Relaxed structures from a DFT study of the Σ3 (55-7)/(-1-13)[1-10] asymmetric tilt grain boundary in fcc Rh

They can include metastable forms and reference structures, such as a clean host or a free molecule. Learned potentials proposed many of the starting structures, and made any amorphous part.

One form of the boundary (Rh68), relaxed in r2SCAN:
68
Lattice="2.6874 0 0 -1.3437 13.3699 -0.0129 0 -5.6791 26.5115" pbc="T T T"
Rh 1.344 0 0
Rh 0 2.304 0.344
Rh 1.344 4.598 0.824
Rh 0 6.871 1.141
Rh 1.344 9.163 1.496
Rh 0 11.475 1.939
Rh 0 0.39 2.23
Rh 1.344 2.704 2.664
Rh 0 4.99 3.179
Rh 1.344 7.272 3.387
Rh 0 9.608 3.802
Rh 1.344 11.905 4.276
Rh 1.344 0.803 4.433
Rh 0 3.064 5.001
Rh 1.344 5.328 5.632
Rh 0 7.715 5.591
Rh 1.344 9.974 6.065
Rh 0 0.687 6.616
Rh 1.344 3.031 7.269
Rh 1.344 -1.545 7.465
Rh 1.344 7.164 7.677
Rh 0 5.054 8.488
Rh 1.344 9.704 8.626
Rh 1.344 0.82 8.823
Rh 0 -1.233 9.8
Rh 0 7.719 9.834
Rh 1.344 3.194 9.864
Rh 1.344 5.642 10.854
Rh 0 10.12 10.94
Rh 0 1.208 11.066
Rh 1.344 -0.845 12.1
Rh 0 3.633 12.115
Rh 1.344 8.092 12.12
Rh 0 6.052 13.165
Rh 1.344 10.517 13.24
Rh 1.344 1.613 13.341
Rh 0 -0.427 14.386
Rh 1.344 4.032 14.39
Rh 0 8.51 14.406
Rh 1.344 6.457 15.44
Rh 1.344 -2.455 15.566
Rh 0 2.023 15.652
Rh 0 4.471 16.641
Rh 1.344 -0.054 16.672
Rh 1.344 8.898 16.706
Rh 0 6.846 17.682
Rh 0 -2.039 17.88
Rh 1.344 2.611 18.018
Rh 0 0.501 18.829
Rh 0 9.21 19.041
Rh 0 4.634 19.237
Rh 1.344 6.979 19.89
Rh 0 -2.309 20.441
Rh 1.344 -0.05 20.915
Rh 0 2.337 20.874
Rh 1.344 4.601 21.505
Rh 0 6.862 22.073
Rh 0 -4.24 22.23
Rh 1.344 -1.942 22.704
Rh 0 0.393 23.119
Rh 1.344 2.675 23.327
Rh 0 4.961 23.842
Rh 1.344 7.275 24.276
Rh 1.344 -3.809 24.567
Rh 0 -1.498 25.01
Rh 1.344 0.794 25.365
Rh 0 3.067 25.682
Rh 1.344 5.361 26.162

One form of the boundary (Rh65), relaxed in r2SCAN:
65
Lattice="2.6874 0 0 -1.3437 13.3699 0 -1.3437 4.3987 25.2189" pbc="T T T"
Rh -0.672 6.685 0
Rh 0.672 8.991 0.366
Rh -0.672 11.283 0.785
Rh 0.672 13.565 1.155
Rh 0.672 2.479 1.506
Rh 2.016 4.794 1.917
Rh 0.672 7.088 2.269
Rh -0.672 9.384 2.663
Rh 0.672 11.676 3.083
Rh -0.672 13.962 3.44
Rh 2.016 2.901 3.793
Rh 0.672 5.183 4.219
Rh -0.672 7.522 4.533
Rh 0.672 9.815 4.977
Rh -0.672 12.055 5.428
Rh 0.672 14.354 5.729
Rh 0.672 3.224 6.013
Rh 0.672 6.47 6.517
Rh -0.672 8.785 7.006
Rh 0.672 10.967 7.639
Rh -0.672 4.576 7.74
Rh -0.672 13.267 7.74
Rh 0.672 2.443 8.56
Rh -0.672 6.966 8.778
Rh -0.672 9.517 9.559
Rh 0.672 13.921 9.84
Rh 0.672 5.026 9.969
Rh -0.672 11.859 10.71
Rh -0.672 2.953 10.868
Rh 0.672 7.499 10.979
Rh 0.672 9.881 11.921
Rh -0.672 14.34 12.094
Rh -0.672 5.5 12.192
Rh 0.672 12.269 13.027
Rh 0.672 3.428 13.125
Rh -0.672 7.888 13.298
Rh -0.672 10.27 14.24
Rh 0.672 14.815 14.351
Rh 0.672 5.91 14.509
Rh -0.672 12.743 15.25
Rh -0.672 3.847 15.379
Rh 0.672 8.251 15.66
Rh 0.672 10.803 16.441
Rh -0.672 15.326 16.658
Rh 0.672 4.502 17.479
Rh 0.672 13.193 17.479
Rh -0.672 6.802 17.58
Rh 0.672 8.984 18.213
Rh -0.672 11.298 18.702
Rh -0.672 14.544 19.206
Rh -0.672 3.415 19.489
Rh 0.672 5.713 19.791
Rh -0.672 7.953 20.242
Rh 0.672 10.247 20.685
Rh -0.672 12.585 21
Rh -2.016 14.868 21.426
Rh 0.672 3.806 21.779
Rh -0.672 6.093 22.136
Rh 0.672 8.385 22.556
Rh -0.672 10.681 22.949
Rh -2.016 12.975 23.302
Rh -0.672 15.289 23.713
Rh -0.672 4.204 24.064
Rh 0.672 6.486 24.434
Rh -0.672 8.778 24.853

One form of the boundary (Rh68), relaxed in r2SCAN:
68
Lattice="2.6874 0 0 -1.3437 13.3699 -0.0119 -1.3437 1.57 26.4096" pbc="T T T"
Rh 0 7.826 0.208
Rh 1.344 10.12 0.577
Rh 0 12.415 0.941
Rh 0 1.366 1.34
Rh 1.344 3.666 1.694
Rh 0 5.941 2.117
Rh 1.344 8.218 2.519
Rh 0 10.506 2.861
Rh -1.344 12.827 3.186
Rh 1.344 1.792 3.603
Rh 0 4.059 4.012
Rh 1.344 6.319 4.457
Rh 0 8.617 4.847
Rh 1.344 10.897 5.143
Rh 0 13.299 5.386
Rh 0 2.12 5.961
Rh 1.344 4.35 6.278
Rh 1.344 7.458 6.863
Rh 0 11.749 7.239
Rh 1.344 0.953 7.989
Rh 1.344 9.761 8.021
Rh 0 5.502 8.119
Rh 1.344 3.399 9.027
Rh 0 7.835 9.201
Rh -1.344 12.352 9.331
Rh 0 1.42 10.278
Rh 1.344 5.819 10.388
Rh 0 10.276 10.363
Rh 0 3.797 11.43
Rh -1.344 8.262 11.492
Rh 0 12.749 11.559
Rh 1.344 1.788 12.58
Rh 0 6.239 12.643
Rh -1.344 10.711 12.655
Rh 1.344 4.205 13.755
Rh 0 8.677 13.768
Rh -1.344 13.129 13.831
Rh 0 2.167 14.852
Rh 1.344 6.655 14.919
Rh 0 11.119 14.981
Rh 0 4.64 16.048
Rh -1.344 9.097 16.023
Rh 0 13.497 16.133
Rh 1.344 2.565 17.08
Rh 0 7.081 17.21
Rh -1.344 11.517 17.384
Rh 0 9.414 18.292
Rh -1.344 5.156 18.39
Rh -1.344 13.963 18.422
Rh 0 3.167 19.172
Rh -1.344 7.458 19.548
Rh -1.344 10.566 20.132
Rh 0 12.796 20.45
Rh 0 1.617 21.025
Rh -1.344 4.02 21.268
Rh 0 6.299 21.564
Rh -1.344 8.597 21.954
Rh 0 10.857 22.399
Rh -1.344 13.125 22.808
Rh 1.344 2.089 23.225
Rh 0 4.41 23.55
Rh -1.344 6.699 23.892
Rh 0 8.976 24.294
Rh -1.344 11.25 24.717
Rh 0 13.55 25.071
Rh 0 2.501 25.47
Rh -1.344 4.796 25.834
Rh 0 7.09 26.203
